Relaxed structures from a DFT study of the reaction O-H* + SiMe3(NEt2) → O-SiMe2(NEt2)* + CH4 (first ligand exchange) on amorphous SiO2 with 4.1 OH per nm²

They can include metastable forms and reference structures, such as a clean host or a free molecule. Learned potentials proposed many of the starting structures, and made any amorphous part.

A slab (C7H31NO60Si30), relaxed in r2SCAN+rVV10 with the first 34 atoms held:
129
Lattice="12.0481 0 0 -0.1842 12.0409 0 0 0 27.5" pbc="T T F"
H 6.495 8.504 6
H 1.397 2.37 6.221
H 5.891 4.253 6.189
H 11.44 11.547 6.235
O 0.269 11.591 6.618
O 0.771 2.226 6.933
O 8.161 3.645 7.092
H 10.633 4.226 7.212
Si 6.606 3.958 7.436
Si 6.571 8.685 7.449
Si 0.771 0.764 7.654
O 7.192 10.182 7.743
H 2.94 4.14 7.884
Si 9.444 3.98 8.027
O 5.941 2.668 8.148
O 7.549 7.546 8.092
O 5.076 8.57 8.086
O 2.237 0.405 8.21
O 6.488 5.182 8.481
O 9.145 0.083 8.704
O 11.695 0.874 8.784
O 9.067 5.368 8.81
O 3.884 10.753 8.875
O 9.703 2.679 8.951
Si 7.654 6.183 8.968
Si 7.948 10.878 9
Si 3.326 0.06 9.347
Si 10.2 1.178 9.301
Si 4.285 9.267 9.312
O 8.806 9.659 9.647
O 2.968 8.441 9.835
O 6.863 11.426 10.101
O 5.329 9.28 10.562
O 2.308 11.819 10.685
Si 3.015 4.297 9.33
O 3.026 5.894 9.455
O 4.473 1.162 9.661
Si 5.367 2.513 9.669
O 4.381 3.741 9.99
O 1.801 3.61 10.159
O 7.325 6.42 10.537
Si 2.851 7.019 10.569
O 6.537 2.625 10.801
O 10.356 1.1 10.903
Si 9.202 9.472 11.21
O 1.404 6.775 11.265
O 10.693 9.998 11.461
O 11.738 3.274 11.583
O 4.132 7.031 11.58
Si 1.307 3.32 11.678
O 9.006 7.961 11.717
Si 7.112 11.49 11.704
O 9.05 3.177 11.792
Si 10.459 2.355 11.932
Si 4.965 8.4 11.911
O 7.969 0.862 12.033
Si 7.612 2.435 12.006
Si 7.664 7.078 11.968
Si 2.016 0.293 12.139
O 8.183 10.359 12.1
O 1.971 1.926 12.213
O 0.334 11.808 12.367
O 6.409 7.986 12.496
O 1.711 4.582 12.652
Si 1.183 6.13 12.743
O 5.874 11.325 12.732
O 3.979 9.265 12.848
Si 11.431 10.582 12.773
O 7.961 6.037 13.163
O 0.256 9.335 13.311
O 2.774 11.637 13.264
O 10.723 1.804 13.422
O 11.735 6.145 13.374
O 7.108 2.761 13.509
O 1.978 7.206 13.685
O 10.339 11.197 13.822
Si 3.381 10.29 13.949
Si 1.181 8.485 14.334
Si 5.96 11.279 14.384
Si 10.276 0.646 14.461
H 8.011 10.376 14.484
Si 8.303 6.411 14.72
O 9.742 7.171 14.746
O 8.732 0.96 14.802
Si 7.366 1.862 14.865
Si 11.245 6.607 14.882
O 2.289 9.519 14.875
O 7.134 10.258 14.868
O 4.577 10.681 14.942
O 6.216 0.733 14.957
H 0.923 2.925 15.019
H 7.034 8.229 15.171
H 2.671 2.83 15.277
H 2.22 5.254 15.447
O 7.152 7.297 15.407
O 0.168 7.819 15.408
O 8.489 5.038 15.582
H 1.642 1.45 15.66
C 1.7 2.541 15.686
O 11.184 0.638 15.794
H 9.395 4.933 15.926
O 11.263 5.371 15.921
H 7.608 3.694 16.056
H 4.544 5.909 16.115
O 7.279 2.778 16.171
H 11.094 1.361 16.418
H 0.042 5.204 16.508
C 2.446 5.571 16.468
H 2.267 6.648 16.504
H 4.176 4.248 16.573
C 3.916 5.291 16.76
Si 1.468 3.152 17.429
N 1.463 4.923 17.366
H 11.015 3.029 17.48
H 4.179 5.526 17.793
H 0.82 7.558 17.947
C 11.835 2.689 18.122
H 3.781 2.584 18.179
H 11.755 1.609 18.278
H 11.512 6.556 18.457
C 2.771 2.454 18.57
H 2.607 1.38 18.7
C 1.39 5.593 18.684
C 0.497 6.824 18.685
H 2.399 5.861 19.018
H 11.664 3.146 19.099
H 1.011 4.878 19.42
H 2.733 2.911 19.561
H 0.518 7.301 19.666

A slab (C7H31NO60Si30), relaxed in r2SCAN+rVV10 with the first 34 atoms held:
129
Lattice="12.0481 0 0 -0.1842 12.0409 0 0 0 27.5" pbc="T T F"
H 6.495 8.504 6
H 1.397 2.37 6.221
H 5.891 4.253 6.189
H 11.44 11.547 6.235
O 0.269 11.591 6.618
O 0.771 2.226 6.933
O 8.161 3.645 7.092
H 10.633 4.226 7.212
Si 6.606 3.958 7.436
Si 6.571 8.685 7.449
Si 0.771 0.764 7.654
O 7.192 10.182 7.743
H 2.94 4.14 7.884
Si 9.444 3.98 8.027
O 5.941 2.668 8.148
O 7.549 7.546 8.092
O 5.076 8.57 8.086
O 2.237 0.405 8.21
O 6.488 5.182 8.481
O 9.145 0.083 8.704
O 11.695 0.874 8.784
O 9.067 5.368 8.81
O 3.884 10.753 8.875
O 9.703 2.679 8.951
Si 7.654 6.183 8.968
Si 7.948 10.878 9
Si 3.326 0.06 9.347
Si 10.2 1.178 9.301
Si 4.285 9.267 9.312
O 8.806 9.659 9.647
O 2.968 8.441 9.835
O 6.863 11.426 10.101
O 5.329 9.28 10.562
O 2.308 11.819 10.685
Si 3.016 4.295 9.329
O 3.017 5.892 9.452
O 4.471 1.164 9.66
Si 5.366 2.515 9.668
O 4.385 3.747 9.988
O 1.808 3.597 10.158
O 7.326 6.416 10.54
Si 2.853 7.018 10.566
O 6.533 2.63 10.801
O 10.352 1.094 10.903
Si 9.199 9.475 11.215
O 1.407 6.776 11.268
O 10.687 9.99 11.5
O 11.731 3.273 11.551
O 4.134 7.027 11.574
Si 1.298 3.306 11.67
O 9.002 7.962 11.716
Si 7.108 11.496 11.703
O 9.047 3.182 11.775
Si 10.454 2.357 11.922
Si 4.961 8.399 11.908
O 7.962 0.868 12.029
Si 7.612 2.441 12.002
Si 7.658 7.085 11.968
Si 2.01 0.277 12.143
O 8.177 10.363 12.102
O 1.951 1.912 12.218
O 0.337 11.776 12.376
O 6.406 7.996 12.49
O 1.691 4.567 12.651
Si 1.18 6.117 12.736
O 5.862 11.33 12.722
O 3.97 9.256 12.846
Si 11.415 10.579 12.818
O 7.945 6.066 13.186
O 11.716 6.133 13.347
O 2.768 11.619 13.269
O 10.727 1.833 13.414
O 0.21 9.317 13.387
O 7.121 2.774 13.508
O 1.962 7.174 13.703
O 10.342 11.23 13.86
Si 3.376 10.274 13.955
Si 1.173 8.451 14.366
Si 5.95 11.296 14.373
Si 10.307 0.704 14.496
H 8.016 10.444 14.452
Si 8.242 6.488 14.741
O 8.728 0.941 14.784
Si 11.204 6.594 14.836
O 9.719 7.194 14.769
O 6.21 0.749 14.944
Si 7.379 1.864 14.857
O 2.292 9.487 14.879
O 7.148 10.295 14.851
O 4.58 10.675 14.937
H 7.045 8.382 15.113
O 7.136 7.454 15.379
O 0.168 7.736 15.431
O 8.332 5.149 15.663
O 11.205 0.9 15.8
H 11.779 4.616 15.823
O 11.107 5.301 15.831
H 9.241 4.948 15.943
H 7.532 3.717 16.053
O 7.315 2.771 16.169
H 10.712 9.907 16.37
H 10.995 0.319 16.616
H 0.899 11.381 16.656
H 9.064 10.352 16.751
H 7.703 0.015 17.183
H 0.713 9.72 17.244
C 10.033 10.127 17.201
H 9.49 8.068 17.504
C 0.866 10.756 17.55
H 9.665 2.36 17.654
N 10.498 11.352 17.881
H 1.84 10.808 18.038
C 9.903 8.895 18.085
C 7.611 11.888 18.256
H 10.868 8.575 18.482
H 7.303 10.861 18.464
C 11.83 11.223 18.508
H 7.085 0.519 18.745
C 9.903 2.032 18.668
H 0.233 0.168 18.9
Si 9.514 0.218 18.869
H 10.955 2.256 18.86
H 9.23 9.078 18.926
H 9.304 2.627 19.361
H 11.791 10.547 19.373
C 9.481 11.794 20.677
H 9.322 10.726 20.842
H 10.643 0.012 21.088
H 8.914 0.292 21.26

A slab (C7H31NO60Si30), relaxed in r2SCAN+rVV10 with the first 34 atoms held:
129
Lattice="12.0481 0 0 -0.1842 12.0409 0 0 0 27.5" pbc="T T F"
H 6.495 8.504 6
H 1.397 2.37 6.221
H 5.891 4.253 6.189
H 11.44 11.547 6.235
O 0.269 11.591 6.618
O 0.771 2.226 6.933
O 8.161 3.645 7.092
H 10.633 4.226 7.212
Si 6.606 3.958 7.436
Si 6.571 8.685 7.449
Si 0.771 0.764 7.654
O 7.192 10.182 7.743
H 2.94 4.14 7.884
Si 9.444 3.98 8.027
O 5.941 2.668 8.148
O 7.549 7.546 8.092
O 5.076 8.57 8.086
O 2.237 0.405 8.21
O 6.488 5.182 8.481
O 9.145 0.083 8.704
O 11.695 0.874 8.784
O 9.067 5.368 8.81
O 3.884 10.753 8.875
O 9.703 2.679 8.951
Si 7.654 6.183 8.968
Si 7.948 10.878 9
Si 3.326 0.06 9.347
Si 10.2 1.178 9.301
Si 4.285 9.267 9.312
O 8.806 9.659 9.647
O 2.968 8.441 9.835
O 6.863 11.426 10.101
O 5.329 9.28 10.562
O 2.308 11.819 10.685
Si 3.018 4.296 9.332
O 3.004 5.891 9.471
O 4.47 1.166 9.662
Si 5.369 2.515 9.672
O 4.389 3.75 9.987
O 1.812 3.59 10.156
O 7.315 6.42 10.534
Si 2.848 7.024 10.581
O 6.529 2.622 10.818
O 10.36 1.092 10.9
Si 9.197 9.467 11.212
O 1.409 6.799 11.298
O 11.732 3.279 11.548
O 10.687 9.989 11.479
O 4.132 7.035 11.585
Si 1.299 3.315 11.67
O 8.999 7.954 11.711
Si 7.113 11.488 11.705
O 9.053 3.18 11.765
Si 10.459 2.36 11.912
Si 4.96 8.407 11.914
O 7.98 0.857 12.021
Si 7.623 2.429 12.006
Si 7.65 7.082 11.964
Si 2.015 0.288 12.14
O 8.184 10.357 12.104
O 1.951 1.921 12.224
O 0.343 11.779 12.365
O 6.408 8.005 12.49
O 1.685 4.576 12.647
O 5.874 11.331 12.734
Si 1.176 6.125 12.761
Si 11.445 10.556 12.786
O 3.969 9.264 12.855
O 7.922 6.046 13.168
O 0.254 9.292 13.313
O 2.778 11.641 13.265
O 10.734 1.818 13.4
O 11.712 6.156 13.365
O 7.181 2.736 13.531
O 1.971 7.167 13.741
O 10.396 11.187 13.872
H 4.285 3.68 13.975
Si 3.372 10.292 13.956
H 4.213 5.409 14.339
Si 1.175 8.461 14.362
Si 5.96 11.277 14.386
Si 10.346 0.667 14.459
H 8.012 10.394 14.518
C 4.527 4.436 14.728
Si 8.221 6.473 14.723
O 9.675 7.227 14.721
O 8.786 0.879 14.805
H 5.614 4.461 14.824
Si 11.165 6.643 14.839
Si 7.446 1.823 14.873
O 2.265 9.529 14.874
O 7.124 10.241 14.862
O 4.571 10.694 14.943
O 6.267 0.724 14.967
H 6.999 8.34 15.124
H 1.473 3.685 15.369
O 7.088 7.404 15.365
O 0.131 7.796 15.416
O 8.354 5.132 15.635
O 11.325 0.91 15.724
H 1.708 5.398 15.814
H 9.271 4.981 15.934
O 11.041 5.384 15.862
H 3.723 7.284 15.936
H 7.648 3.686 16.037
H 3.696 1.622 16.051
C 1.857 4.364 16.135
H 11.833 4.864 16.056
O 7.43 2.74 16.178
H 11.346 0.268 16.435
Si 3.699 4.075 16.373
C 3.968 2.297 16.867
C 3.994 7.528 16.967
H 5.074 7.675 16.989
H 5.009 2.091 17.12
H 1.329 4.192 17.078
H 3.514 8.473 17.232
H 6.07 4.198 17.629
N 4.199 5.123 17.649
H 3.351 2.048 17.734
H 2.48 6.289 17.871
C 3.567 6.409 17.914
H 6.133 5.912 17.964
C 5.558 4.998 18.17
H 3.789 6.703 18.946
C 5.597 4.677 19.659
H 5.099 3.725 19.853
H 6.629 4.606 20.012
H 5.096 5.446 20.249

A slab (C7H31NO60Si30), relaxed in r2SCAN+rVV10 with the first 34 atoms held:
129
Lattice="12.0481 0 0 -0.1842 12.0409 0 0 0 27.5" pbc="T T F"
H 6.495 8.504 6
H 1.397 2.37 6.221
H 5.891 4.253 6.189
H 11.44 11.547 6.236
O 0.269 11.59 6.618
O 0.771 2.226 6.933
O 8.161 3.645 7.092
H 10.634 4.226 7.212
Si 6.606 3.958 7.436
Si 6.571 8.685 7.449
Si 0.771 0.764 7.654
O 7.192 10.182 7.744
H 2.94 4.14 7.884
Si 9.444 3.98 8.027
O 5.941 2.668 8.148
O 7.549 7.546 8.092
O 5.076 8.57 8.086
O 2.237 0.405 8.21
O 6.488 5.182 8.481
O 9.145 0.083 8.704
O 11.695 0.874 8.784
O 9.067 5.368 8.81
O 3.884 10.753 8.875
O 9.703 2.679 8.951
Si 7.654 6.183 8.968
Si 7.948 10.878 9
Si 3.326 0.06 9.346
Si 10.2 1.178 9.301
Si 4.285 9.267 9.312
O 8.806 9.659 9.647
O 2.968 8.441 9.835
O 6.863 11.426 10.101
O 5.329 9.28 10.562
O 2.308 11.819 10.685
Si 3.016 4.294 9.326
O 3.032 5.891 9.449
O 4.474 1.16 9.661
Si 5.366 2.513 9.668
O 4.378 3.738 9.992
O 1.796 3.599 10.14
O 7.319 6.421 10.535
Si 2.854 7.016 10.561
O 6.537 2.624 10.799
O 10.356 1.103 10.905
O 1.401 6.781 11.243
Si 9.191 9.471 11.215
O 10.675 10.004 11.495
O 11.733 3.28 11.568
O 4.131 7.028 11.575
Si 1.302 3.317 11.66
O 8.998 7.959 11.716
Si 7.103 11.493 11.705
O 9.045 3.178 11.797
Si 10.457 2.363 11.929
Si 4.962 8.397 11.91
O 7.97 0.862 12.027
Si 7.608 2.434 12.005
Si 7.657 7.075 11.967
Si 2.006 0.284 12.138
O 8.167 10.355 12.106
O 1.956 1.917 12.195
O 0.329 11.789 12.378
O 6.404 7.985 12.498
O 1.715 4.585 12.619
Si 1.175 6.127 12.715
O 5.862 11.338 12.731
O 3.974 9.261 12.848
Si 11.414 10.581 12.809
O 7.952 6.031 13.157
O 11.722 6.151 13.322
O 2.76 11.625 13.266
O 10.733 1.823 13.423
O 0.208 9.324 13.372
O 7.093 2.754 13.506
O 1.968 7.198 13.666
O 10.341 11.223 13.868
Si 3.365 10.277 13.952
Si 1.164 8.452 14.352
H 7.974 10.356 14.418
Si 5.941 11.283 14.383
Si 10.268 0.692 14.47
Si 8.305 6.395 14.716
O 9.744 7.16 14.727
O 8.709 0.95 14.786
H 2.683 2.536 14.766
H 1.052 3.215 14.822
Si 7.348 1.862 14.865
Si 11.235 6.55 14.851
O 2.274 9.498 14.875
O 7.121 10.266 14.86
O 4.56 10.679 14.942
O 6.194 0.735 14.966
H 7.015 8.199 15.162
C 1.839 2.757 15.424
O 7.159 7.278 15.418
O 0.182 7.732 15.424
H 2.901 5.953 15.498
H 4.278 4.867 15.597
O 8.495 5.019 15.57
O 11.164 0.881 15.812
H 1.452 1.808 15.798
H 9.435 4.87 15.805
O 11.211 5.262 15.803
H 7.623 3.688 16.056
O 7.266 2.78 16.168
C 3.442 5.283 16.167
H 10.971 0.291 16.543
H -0.052 4.952 16.47
Si 2.405 3.873 16.798
H 3.873 5.883 16.971
H 4.276 2.458 17.481
N 0.917 4.555 17.548
H 0.036 2.674 17.625
H 1.555 6.534 17.585
C 3.403 2.856 18.008
H 10.234 4.367 17.996
C 0.165 3.522 18.305
C 1.057 5.841 18.266
H 2.841 2.002 18.393
H 0.055 6.25 18.425
C 10.85 3.973 18.804
H 3.775 3.43 18.858
H 10.327 3.12 19.239
H 0.759 3.162 19.154
H 2.842 5.466 19.446
H 10.927 4.738 19.578
C 1.808 5.783 19.587
H 1.822 6.773 20.046
H 1.339 5.098 20.295

A slab (C6H27NO60Si30), relaxed in r2SCAN+rVV10 with the first 34 atoms held:
124
Lattice="12.0481 0 0 -0.1842 12.0409 0 0 0 27.5" pbc="T T F"
H 6.495 8.504 6
H 1.397 2.37 6.221
H 5.891 4.253 6.189
H 11.44 11.547 6.235
O 0.269 11.591 6.618
O 0.771 2.226 6.933
O 8.161 3.645 7.092
H 10.633 4.226 7.212
Si 6.606 3.958 7.436
Si 6.571 8.685 7.449
Si 0.771 0.764 7.654
O 7.192 10.182 7.743
H 2.94 4.14 7.884
Si 9.444 3.98 8.027
O 5.941 2.668 8.148
O 7.549 7.546 8.092
O 5.076 8.57 8.086
O 2.237 0.405 8.21
O 6.488 5.182 8.481
O 9.145 0.083 8.704
O 11.695 0.874 8.784
O 9.067 5.368 8.81
O 3.884 10.753 8.875
O 9.703 2.679 8.951
Si 7.654 6.183 8.968
Si 7.948 10.878 9
Si 3.326 0.06 9.347
Si 10.2 1.178 9.301
Si 4.285 9.267 9.312
O 8.806 9.659 9.647
O 2.968 8.441 9.835
O 6.863 11.426 10.101
O 5.329 9.28 10.562
O 2.308 11.819 10.685
Si 3.012 4.29 9.329
O 2.998 5.886 9.464
O 4.47 1.165 9.661
Si 5.366 2.515 9.67
O 4.384 3.748 9.987
O 1.805 3.575 10.146
O 7.321 6.418 10.536
Si 2.847 7.021 10.571
O 6.526 2.623 10.814
O 10.35 1.092 10.901
Si 9.198 9.472 11.215
O 1.401 6.8 11.279
O 10.685 9.992 11.501
O 11.728 3.273 11.552
O 4.132 7.026 11.574
Si 1.296 3.305 11.662
O 9.001 7.958 11.713
Si 7.109 11.489 11.705
O 9.041 3.18 11.773
Si 10.448 2.358 11.917
Si 4.96 8.398 11.908
O 7.963 0.861 12.038
Si 7.609 2.434 12.013
Si 7.656 7.082 11.966
Si 2.01 0.279 12.142
O 8.18 10.359 12.102
O 1.95 1.914 12.223
O 0.336 11.779 12.377
O 6.406 7.995 12.49
O 1.697 4.576 12.623
Si 1.178 6.121 12.739
O 5.866 11.319 12.727
O 3.964 9.253 12.845
Si 11.423 10.573 12.815
O 7.942 6.051 13.171
O 2.768 11.622 13.269
O 10.716 1.825 13.405
O 11.718 6.132 13.353
O 0.231 9.312 13.365
O 7.135 2.756 13.527
O 1.967 7.167 13.716
O 10.364 11.22 13.879
Si 3.374 10.274 13.953
Si 1.174 8.449 14.365
Si 5.959 11.276 14.378
Si 10.319 0.695 14.493
H 8.031 10.438 14.543
Si 8.24 6.459 14.731
O 8.756 0.941 14.824
Si 11.197 6.601 14.841
O 9.707 7.184 14.76
Si 7.393 1.849 14.88
O 2.286 9.495 14.883
O 7.139 10.264 14.865
O 4.579 10.669 14.936
O 6.23 0.727 14.952
H 2.591 3.03 15.031
H 0.852 3.202 15.099
H 7.036 8.338 15.134
O 7.114 7.4 15.369
O 0.156 7.752 15.424
C 1.78 3.451 15.627
H 1.933 4.536 15.632
O 8.351 5.106 15.63
O 11.243 0.884 15.765
H 3.175 1.029 15.797
H 11.854 4.691 15.847
O 11.12 5.313 15.841
H 9.26 4.924 15.922
H 7.536 3.697 16.075
O 7.301 2.756 16.189
H 2.229 11.674 16.523
C 2.739 0.654 16.732
H 0.355 10.425 16.855
C 1.767 2.888 17.049
N 1.566 1.447 17.104
Si -0.006 0.781 17.217
H 2.706 3.149 17.548
H 4.464 12.034 17.485
H 0.979 3.374 17.634
C -0.1 11.019 17.649
C 3.814 0.617 17.81
H 10.94 10.627 17.806
H 4.214 1.61 18.019
H 10.805 2.774 18.043
C 10.993 1.759 18.399
H 10.017 1.279 18.501
H 0.472 10.845 18.563
H 3.41 0.207 18.738
H 11.443 1.827 19.391

A slab (C6H27NO60Si30), relaxed in r2SCAN+rVV10 with the first 34 atoms held:
124
Lattice="12.0481 0 0 -0.1842 12.0409 0 0 0 27.5" pbc="T T F"
H 6.495 8.504 6
H 1.397 2.37 6.221
H 5.891 4.253 6.189
H 11.44 11.547 6.235
O 0.269 11.591 6.618
O 0.771 2.226 6.933
O 8.161 3.645 7.092
H 10.633 4.226 7.212
Si 6.606 3.958 7.436
Si 6.571 8.685 7.449
Si 0.771 0.764 7.654
O 7.192 10.182 7.743
H 2.94 4.14 7.884
Si 9.444 3.98 8.027
O 5.941 2.668 8.148
O 7.549 7.546 8.092
O 5.076 8.57 8.086
O 2.237 0.405 8.21
O 6.488 5.182 8.481
O 9.145 0.083 8.704
O 11.695 0.874 8.784
O 9.067 5.368 8.81
O 3.884 10.753 8.875
O 9.703 2.679 8.951
Si 7.654 6.183 8.968
Si 7.948 10.878 9
Si 3.326 0.06 9.347
Si 10.2 1.178 9.301
Si 4.285 9.267 9.312
O 8.806 9.659 9.647
O 2.968 8.441 9.835
O 6.863 11.426 10.101
O 5.329 9.28 10.562
O 2.308 11.819 10.685
Si 3.01 4.294 9.33
O 3 5.889 9.472
O 4.472 1.164 9.662
Si 5.366 2.516 9.671
O 4.38 3.746 9.988
O 1.798 3.583 10.142
O 7.321 6.421 10.536
Si 2.845 7.024 10.58
O 6.529 2.628 10.813
O 10.357 1.099 10.902
Si 9.199 9.47 11.211
O 1.405 6.801 11.296
O 10.691 9.992 11.468
O 11.732 3.281 11.568
O 4.133 7.033 11.58
Si 1.301 3.317 11.663
O 9.001 7.96 11.716
Si 7.113 11.492 11.704
O 9.047 3.181 11.787
Si 10.456 2.362 11.922
Si 4.963 8.403 11.912
O 7.975 0.863 12.023
Si 7.612 2.434 12.011
Si 7.657 7.079 11.967
Si 2.013 0.292 12.137
O 8.185 10.362 12.103
O 1.958 1.924 12.212
O 0.333 11.8 12.362
O 6.407 7.992 12.496
O 1.714 4.582 12.622
O 5.875 11.333 12.733
Si 1.192 6.123 12.763
O 3.974 9.269 12.849
Si 11.444 10.566 12.774
O 7.949 6.039 13.163
O 0.278 9.321 13.298
O 2.769 11.639 13.265
O 10.728 1.811 13.411
O 11.734 6.14 13.376
O 7.134 2.742 13.526
O 1.984 7.184 13.724
O 10.37 11.18 13.85
Si 3.378 10.294 13.952
Si 1.19 8.476 14.343
Si 10.308 0.652 14.449
H 7.995 10.347 14.444
Si 5.962 11.274 14.386
H 2.324 3.189 14.631
H 3.714 5.466 14.658
Si 8.287 6.425 14.719
O 9.729 7.185 14.731
O 8.756 0.908 14.794
Si 7.404 1.837 14.877
Si 11.232 6.623 14.866
O 2.287 9.524 14.88
O 7.128 10.237 14.853
O 4.574 10.688 14.941
O 6.241 0.72 14.974
H 4.36 3.895 15.162
H 7.022 8.252 15.161
H 0.724 2.873 15.257
O 7.145 7.322 15.402
O 0.148 7.836 15.405
C 4.097 4.897 15.507
C 1.753 3.09 15.557
O 8.462 5.058 15.59
O 11.267 0.846 15.739
H 2.224 0.997 15.777
H 5.016 5.376 15.849
H 9.374 4.927 15.905
O 11.25 5.399 15.915
H 7.631 3.676 16.064
O 7.35 2.747 16.185
N 1.762 4.373 16.267
H 11.378 0.122 16.357
C 2.303 1.917 16.36
H 3.357 2.057 16.609
C 3.091 4.865 16.651
H 2.971 5.877 17.041
Si 0.326 4.867 17.064
H 11.236 2.672 17.233
H 1.746 1.78 17.29
H 3.512 4.264 17.47
H 1.139 7.123 17.756
C 11.445 3.502 17.91
C 0.672 6.263 18.236
H 10.49 3.871 18.295
H 11.78 6.603 18.678
H -0.036 3.11 18.758
H 1.319 5.932 19.052

A slab (C6H27NO60Si30), relaxed in r2SCAN+rVV10 with the first 34 atoms held:
124
Lattice="12.0481 0 0 -0.1842 12.0409 0 0 0 27.5" pbc="T T F"
H 6.495 8.504 6
H 1.397 2.37 6.221
H 5.891 4.253 6.189
H 11.44 11.547 6.235
O 0.269 11.591 6.618
O 0.771 2.226 6.933
O 8.161 3.645 7.092
H 10.633 4.226 7.212
Si 6.606 3.958 7.436
Si 6.571 8.685 7.449
Si 0.771 0.764 7.654
O 7.192 10.182 7.743
H 2.94 4.14 7.884
Si 9.444 3.98 8.027
O 5.941 2.668 8.148
O 7.549 7.546 8.092
O 5.076 8.57 8.086
O 2.237 0.405 8.21
O 6.488 5.182 8.481
O 9.145 0.083 8.704
O 11.695 0.874 8.784
O 9.067 5.368 8.81
O 3.884 10.753 8.875
O 9.703 2.679 8.951
Si 7.654 6.183 8.968
Si 7.948 10.878 9
Si 3.326 0.06 9.347
Si 10.2 1.178 9.301
Si 4.285 9.267 9.312
O 8.806 9.659 9.647
O 2.968 8.441 9.835
O 6.863 11.426 10.101
O 5.329 9.28 10.562
O 2.308 11.819 10.685
Si 3.008 4.293 9.33
O 2.999 5.888 9.47
O 4.473 1.163 9.662
Si 5.364 2.516 9.668
O 4.378 3.745 9.989
O 1.795 3.58 10.14
O 7.323 6.422 10.537
Si 2.842 7.023 10.577
O 6.533 2.629 10.803
O 10.35 1.096 10.903
Si 9.2 9.474 11.212
O 1.4 6.799 11.287
O 10.69 9.999 11.472
O 11.733 3.268 11.576
O 4.13 7.03 11.579
Si 1.302 3.313 11.663
O 9.001 7.964 11.719
Si 7.108 11.492 11.704
O 9.048 3.175 11.795
Si 10.455 2.351 11.932
Si 4.961 8.401 11.911
O 7.961 0.865 12.037
Si 7.607 2.438 12.008
Si 7.659 7.082 11.967
Si 2.017 0.291 12.139
O 8.184 10.364 12.103
O 1.967 1.924 12.213
O 0.336 11.804 12.366
O 6.406 7.99 12.497
O 1.716 4.583 12.615
O 5.868 11.322 12.728
Si 1.188 6.124 12.755
O 3.971 9.265 12.847
Si 11.435 10.581 12.782
O 7.953 6.043 13.164
O 0.257 9.331 13.318
O 2.774 11.636 13.266
O 10.724 1.802 13.421
O 11.733 6.127 13.375
O 7.106 2.766 13.513
O 1.974 7.193 13.71
O 10.358 11.209 13.84
Si 3.377 10.288 13.952
Si 1.181 8.481 14.345
H 8 10.368 14.444
Si 5.954 11.279 14.38
Si 10.27 0.658 14.47
H 3.718 5.538 14.506
H 2.392 3.21 14.587
Si 8.291 6.42 14.72
O 9.741 7.161 14.749
O 8.721 0.953 14.804
O 6.205 0.735 14.95
Si 7.357 1.862 14.865
Si 11.245 6.604 14.872
O 2.285 9.521 14.879
O 7.136 10.266 14.861
O 4.576 10.677 14.941
H 4.426 4.009 15.049
H 7.032 8.252 15.167
H 0.851 2.823 15.306
C 4.137 5.013 15.365
O 7.156 7.322 15.407
O 0.157 7.817 15.41
C 1.881 3.112 15.546
O 8.453 5.048 15.589
H 5.046 5.537 15.669
O 11.156 0.732 15.823
H 2.466 1.055 15.826
H 9.359 4.916 15.913
O 11.284 5.374 15.92
H 7.577 3.694 16.06
O 7.283 2.768 16.178
N 1.845 4.42 16.21
C 2.547 2.006 16.356
H 3.61 2.206 16.51
C 3.16 4.99 16.533
H 10.725 1.093 16.6
H 3.002 6.014 16.879
Si 0.412 4.878 17.031
H 2.078 1.889 17.336
H 11.845 2.517 17.377
H 3.627 4.448 17.368
H 1.115 7.168 17.728
C 11.645 3.448 17.905
H 10.564 3.577 18.005
C 0.731 6.272 18.213
H 11.846 6.543 18.712
H 0.012 3.341 18.91
H 1.442 5.965 18.984
